Relaxed structures: amorphous Sn71Ge29 oxide

A learned potential made each cell by melting and quenching, and DFT then relaxed it at 0 K.

A cell of the glass, with its volume free (Ge10O68Sn24), relaxed in r2SCAN+rVV10:
102
Lattice="10.9714 0 0 0 10.9714 0 0 0 10.9714" pbc="T T T"
O 9.772 2.288 0.139
O 1.716 9.409 0.082
Sn 1.256 4.742 0.477
Sn 3.814 6.799 0.56
Sn 9.556 6.482 0.819
O 7.572 10.164 0.812
O 3.258 1.02 0.851
Sn 5.109 2.113 0.922
O 1.467 2.8 0.956
O 9.959 8.743 0.991
Sn 3.109 9.853 1.375
O 2.962 5.156 1.518
O 8.892 4.444 1.604
O 0.31 0.238 1.706
O 5.479 6.545 1.655
O 0.387 6.106 1.849
O 5.148 10.102 1.77
O 8.279 7.143 2.117
O 2.915 7.896 2.146
O 6.434 1.576 2.304
Ge 10.53 9.744 2.277
Sn 1.344 1.613 2.648
O 5.028 3.734 2.565
Sn 6.931 10.462 2.709
Ge 6.759 6.703 2.786
O 0.257 3.187 3.127
Ge 9.657 3.836 3.114
Ge 3.344 4.269 3.052
O 9.035 10.319 3.074
O 2.589 10.765 3.137
O 2.908 2.611 3.357
Sn 1.5 7.037 3.403
O 0.408 8.736 3.382
O 6.586 8.349 3.605
Sn 6.598 3.151 3.687
O 8.523 2.665 3.808
O 6.802 5.301 3.914
O 9.866 5.263 4.055
O 2.762 5.551 4.081
O 7.139 0.301 4.504
O 0.008 0.816 4.647
O 4.784 9.823 4.8
Ge 3.09 10.232 4.778
Sn 9.1 0.167 4.919
Ge 5.802 8.491 5.216
O 2.288 8.747 5.217
O 0.601 6.874 5.254
O 6.238 3.404 5.619
O 8.262 6.884 5.552
O 2.922 0.685 5.712
O 5.304 6.908 5.725
O 9.614 9.332 5.799
O 1.716 3.141 5.904
Sn 10.064 5.68 5.949
Sn 6.743 5.544 6.133
Sn 1.106 1.273 6.26
Sn 0.569 8.647 6.304
O 7.011 9.202 6.312
O 8.515 4.442 6.45
O 8.538 1.064 6.693
Ge 8.467 8.111 6.845
Sn 7.495 2.823 7.205
O 0.806 10.468 7.183
O 10.063 7.29 7.296
O 0.385 5.238 7.6
O 6.045 1.301 7.656
Sn 1.813 3.848 7.701
O 0.134 2.207 7.762
Sn 7.379 10.723 7.815
O 3.509 4.813 7.903
O 7.229 6.82 7.851
O 6.335 4.347 7.979
O 1.368 8.191 8.211
O 8.558 9.177 8.253
O 3.346 10.493 8.4
Ge 4.679 0.589 8.712
O 5.777 9.948 8.735
O 3.75 2.157 8.827
O 8.668 2.895 8.816
Sn 0.384 6.665 9.066
Sn 4.77 4.054 9.21
Sn 1.588 10.051 9.182
Sn 10.174 1.395 9.384
O 8.282 0.335 9.545
Ge 6.828 6.582 9.558
O 10.585 10.359 9.572
O 1.653 3.657 9.677
O 1.349 1.045 9.779
O 5.153 6.007 9.946
O 9.783 7.496 9.971
Sn 8.997 9.405 10.292
O 5.364 0.685 10.426
O 10.543 5.18 10.45
O 2.053 6.344 10.384
O 7.147 8.121 10.375
Ge 2.459 2.193 10.493
O 7.958 5.571 10.457
O 6.366 3.246 10.695
Sn 8.349 3.589 10.701
O 4.191 8.645 10.837
Sn 5.883 9.686 10.779
O 3.862 3.39 10.949

A cell of the glass, with its volume free (Ge10O68Sn24), relaxed in r2SCAN+rVV10:
102
Lattice="10.943 0 0 0 10.943 0 0 0 10.943" pbc="T T T"
O 8.142 4.649 0.048
O 9.284 7.413 0.024
Sn 0.496 3.122 0.418
O 5.767 8.23 0.433
O 0.608 1.064 0.543
Sn 7.735 8.926 0.493
O 5.573 3.393 0.581
O 1.737 6.395 0.624
Ge 2.804 5.027 0.697
Sn 6.509 1.526 0.881
O 8.473 1.546 0.979
O 2.416 10.449 1.144
Sn 9.526 5.684 1.154
Sn 4.55 9.912 1.179
Ge 4.824 6.917 1.287
O 6.561 10.45 1.283
O 3.504 8.148 1.359
O 4.578 1.107 1.46
O 2.057 3.62 1.521
O 6.376 5.863 1.601
Sn 1.461 8.041 1.706
O 10.166 3.704 1.949
Ge 0.892 0.208 2.122
O 3.89 5.477 2.178
O 8.039 8.068 2.275
O 10.846 6.691 2.383
O 0.304 9.521 2.427
Sn 5.498 4.191 2.513
Sn 8.935 2.342 2.728
O 6.959 2.821 2.697
O 8.506 5.541 2.969
Ge 7.071 6.784 3.082
O 5.434 7.635 3.071
O 10.363 0.921 3.177
O 4.212 10.124 3.191
O 1.857 1.059 3.319
Sn 3.779 1.134 3.295
O 4.178 3.137 3.632
O 2.246 8.149 3.72
Sn 9.88 6.513 4.119
O 6.096 5.319 4.166
O 5.632 1.261 4.343
Sn 4.359 8.652 4.471
O 7.916 7.24 4.71
O 8.734 1.998 4.807
O 10.33 8.267 4.856
Ge 1.117 8.586 5.021
O 8.629 10.382 5.094
Sn 10.389 0.702 5.238
O 6.18 9.495 5.208
Ge 4.715 2.701 5.339
O 10.702 5.236 5.292
Ge 7.808 8.841 5.411
Sn 7.156 0.857 5.488
O 3.446 1.47 5.514
O 0.899 10.259 5.58
Ge 5.262 5.652 5.733
O 4.237 7.069 5.664
O 3.193 9.407 5.939
O 4.229 4.263 6.041
O 0.97 1.745 6.124
O 1.473 7.294 6.211
O 6.232 2.609 6.328
Sn 2.5 0.21 6.822
O 6.526 6.036 6.849
Sn 0.341 5.604 7.134
O 7.965 8.595 7.146
O 9.845 0.775 7.34
O 7.232 0.509 7.483
O 10.049 3.867 7.471
O 1.741 4.08 7.537
Sn 2.898 7.821 7.562
O 4.544 0.554 7.778
Sn 0.251 2.278 7.91
O 4.747 8.649 8.045
O 3.834 6.099 8.056
Sn 6.446 7.576 8.099
O 10.354 9.145 8.231
Sn 5.997 2.134 8.269
O 2.198 9.626 8.259
O 9.694 6.211 8.355
Sn 8.741 10.281 8.41
Ge 3.162 4.554 8.53
O 1.318 6.763 8.618
O 1.779 1.12 8.683
O 4.736 3.68 8.782
O 7.314 3.525 8.919
Ge 5.216 10.287 8.933
O 6.772 9.396 9.221
Sn 9.188 4.36 9.253
Sn 10.67 7.687 9.501
O 6.957 6.465 9.575
O 10.34 2.598 9.713
O 6.052 0.958 9.869
O 2.411 4.156 10.072
Sn 1.86 10.527 10.116
Sn 6.156 4.779 10.185
O 3.977 10.188 10.185
O 8.949 10.114 10.393
O 10.705 4.961 10.609
O 0.937 8.81 10.7
O 4.408 5.81 10.764
